Relaxed crystal structures

Ce5Sm2O13 (R3m), relaxed in r2SCAN:
{"group": "R3m", "cell": {"a": 3.837, "c": 66.927}, "sites": [["Ce", "3a", 0, 0, 0], ["Ce", "3a", 0, 0, 0.1411], ["Ce", "3a", 0, 0, 0.2865], ["Ce", "3a", 0, 0, 0.4274], ["Ce", "3a", 0, 0, 0.7137], ["Sm", "3a", 0, 0, 0.5717], ["Sm", "3a", 0, 0, 0.8533], ["O", "3a", 0, 0, 0.0344], ["O", "3a", 0, 0, 0.105], ["O", "3a", 0, 0, 0.1758], ["O", "3a", 0, 0, 0.2452], ["O", "3a", 0, 0, 0.3206], ["O", "3a", 0, 0, 0.3912], ["O", "3a", 0, 0, 0.4618], ["O", "3a", 0, 0, 0.5391], ["O", "3a", 0, 0, 0.6076], ["O", "3a", 0, 0, 0.6775], ["O", "3a", 0, 0, 0.7481], ["O", "3a", 0, 0, 0.8184], ["O", "3a", 0, 0, 0.9641]]}

SmOF (P4/nmm), relaxed in r2SCAN:
{"group": "P4/nmm", "origin": 2, "cell": {"a": 3.931, "c": 5.596}, "sites": [["Sm", "2c", 0.25, 0.25, 0.214], ["O", "2a", 0.75, 0.25, 0], ["F", "2b", 0.75, 0.25, 0.5]]}

CeHfO4 (P21), relaxed in r2SCAN:
{"group": "P2_1", "cell": {"a": 5.253, "b": 5.262, "c": 5.426, "beta": 89.93}, "sites": [["Hf", "2a", 0.275, 0.25, 0.0279], ["Ce", "2a", 0.7429, 0.2576, 0.5249], ["O", "2a", 0.1002, 0.1329, 0.3601], ["O", "2a", 0.9599, 0.0877, 0.8703], ["O", "2a", 0.543, 0, 0.2178], ["O", "2a", 0.4744, 0.0032, 0.7512]]}

Ba3Ce2O7 (Cmc21), relaxed in r2SCAN:
{"group": "Cmc2_1", "cell": {"a": 22.217, "b": 6.309, "c": 6.248}, "sites": [["Ba", "4a", 0, 0.7431, 0.03], ["Ba", "8b", 0.1893, 0.7378, 0.9845], ["Ce", "8b", 0.0992, 0.7523, 0.5074], ["O", "4a", 0, 0.8288, 0.4909], ["O", "8b", 0.0833, 0.474, 0.2853], ["O", "8b", 0.1141, 0.0294, 0.7278], ["O", "8b", 0.1971, 0.679, 0.5297]]}

CeP2O7 (Pca21), relaxed in r2SCAN:
{"group": "Pca2_1", "cell": {"a": 8.679, "b": 8.752, "c": 8.762}, "sites": [["Ce", "4a", 0.0099, 0.7599, 0], ["P", "4a", 0.3913, 0.1595, 0.401], ["P", "4a", 0.5917, 0.3615, 0.5997], ["O", "4a", 0.4477, 0.2937, 0.5099], ["O", "4a", 0.2177, 0.1787, 0.3985], ["O", "4a", 0.4637, 0.1836, 0.2454], ["O", "4a", 0.4389, 1.0084, 0.4714], ["O", "4a", 0.7382, 0.2873, 0.5414], ["O", "4a", 0.5643, 0.3265, 0.767], ["O", "4a", 0.5854, 0.5317, 0.5671]]}

CeZr2O6 (Pca21), relaxed in r2SCAN:
{"group": "Pca2_1", "cell": {"a": 5.365, "b": 15.608, "c": 5.227}, "sites": [["Ce", "4a", 0.0068, 0.0886, 0.25], ["Zr", "4a", 0.5232, 0.2542, 0.2645], ["Zr", "4a", 0.0291, 0.4243, 0.2585], ["O", "4a", 0.2563, 0.0021, -0.0004], ["O", "4a", 0.2265, 0.1825, -0.0071], ["O", "4a", 0.7176, 0.1717, 0.017], ["O", "4a", 0.3569, 0.3565, 0.0982], ["O", "4a", 0.8602, 0.3217, 0.0998], ["O", "4a", 0.217, 0.5093, 0.007]]}

CeZr2O6 (Pca21), relaxed in PBEsol:
{"group": "Pca2_1", "cell": {"a": 5.318, "b": 15.533, "c": 5.196}, "sites": [["Ce", "4a", 0.0067, 0.0885, 0.25], ["Zr", "4a", 0.5227, 0.2536, 0.2613], ["Zr", "4a", 0.0288, 0.4246, 0.2555], ["O", "4a", 0.2542, 0.0019, -0.0006], ["O", "4a", 0.2322, 0.1829, -0.0032], ["O", "4a", 0.7224, 0.1711, 0.0142], ["O", "4a", 0.3576, 0.3573, 0.0986], ["O", "4a", 0.8604, 0.3205, 0.1005], ["O", "4a", 0.2217, 0.5103, 0.0072]]}

CeHf2O6 (Pca21), relaxed in r2SCAN:
{"group": "Pca2_1", "cell": {"a": 5.313, "b": 5.204, "c": 15.595}, "sites": [["Ce", "4a", -0.0042, 0.2494, 0.0833], ["Hf", "4a", 0.057, 0.2751, 0.4094], ["Hf", "4a", 0.0109, 0.2625, 0.7489], ["O", "4a", 0.349, 0.0808, 0.0198], ["O", "4a", 0.3884, 0.0613, 0.3593], ["O", "4a", 0.2699, -0.0052, 0.6903], ["O", "4a", 0.2032, 0.5399, -0.0101], ["O", "4a", 0.2608, 0.5364, 0.3283], ["O", "4a", 0.2496, 0.4908, 0.6699]]}

Sm3NbO7 (Amm2), relaxed in r2SCAN:
{"group": "Amm2", "cell": {"a": 7.538, "b": 10.773, "c": 7.569}, "sites": [["Sm", "4c", 0.2532, 0, 0.02], ["Sm", "4d", 0, 0.2286, 0.2749], ["Sm", "4e", 0.5, 0.225, 0.6871], ["Nb", "4c", 0.2475, 0, 0.4804], ["O", "8f", 0.2863, 0.1254, 0.2802], ["O", "8f", 0.2086, 0.1333, 0.644], ["O", "4d", 0, 0.1313, 0.0022], ["O", "4e", 0.5, 0.1337, 0.9567], ["O", "2a", 0, 0, 0.3905], ["O", "2b", 0.5, 0, 0.5504]]}

SmO(OH) (P21), relaxed in r2SCAN:
{"group": "P2_1", "cell": {"a": 6.148, "b": 3.759, "c": 4.375, "beta": 108.65}, "sites": [["Sm", "2a", 0.1905, 0.75, 0.3332], ["O", "2a", 0.0457, 0.7508, 0.7637], ["O", "2a", 0.561, 0.7528, 0.7534], ["H", "2a", 0.5732, 0.7314, 0.9775]]}
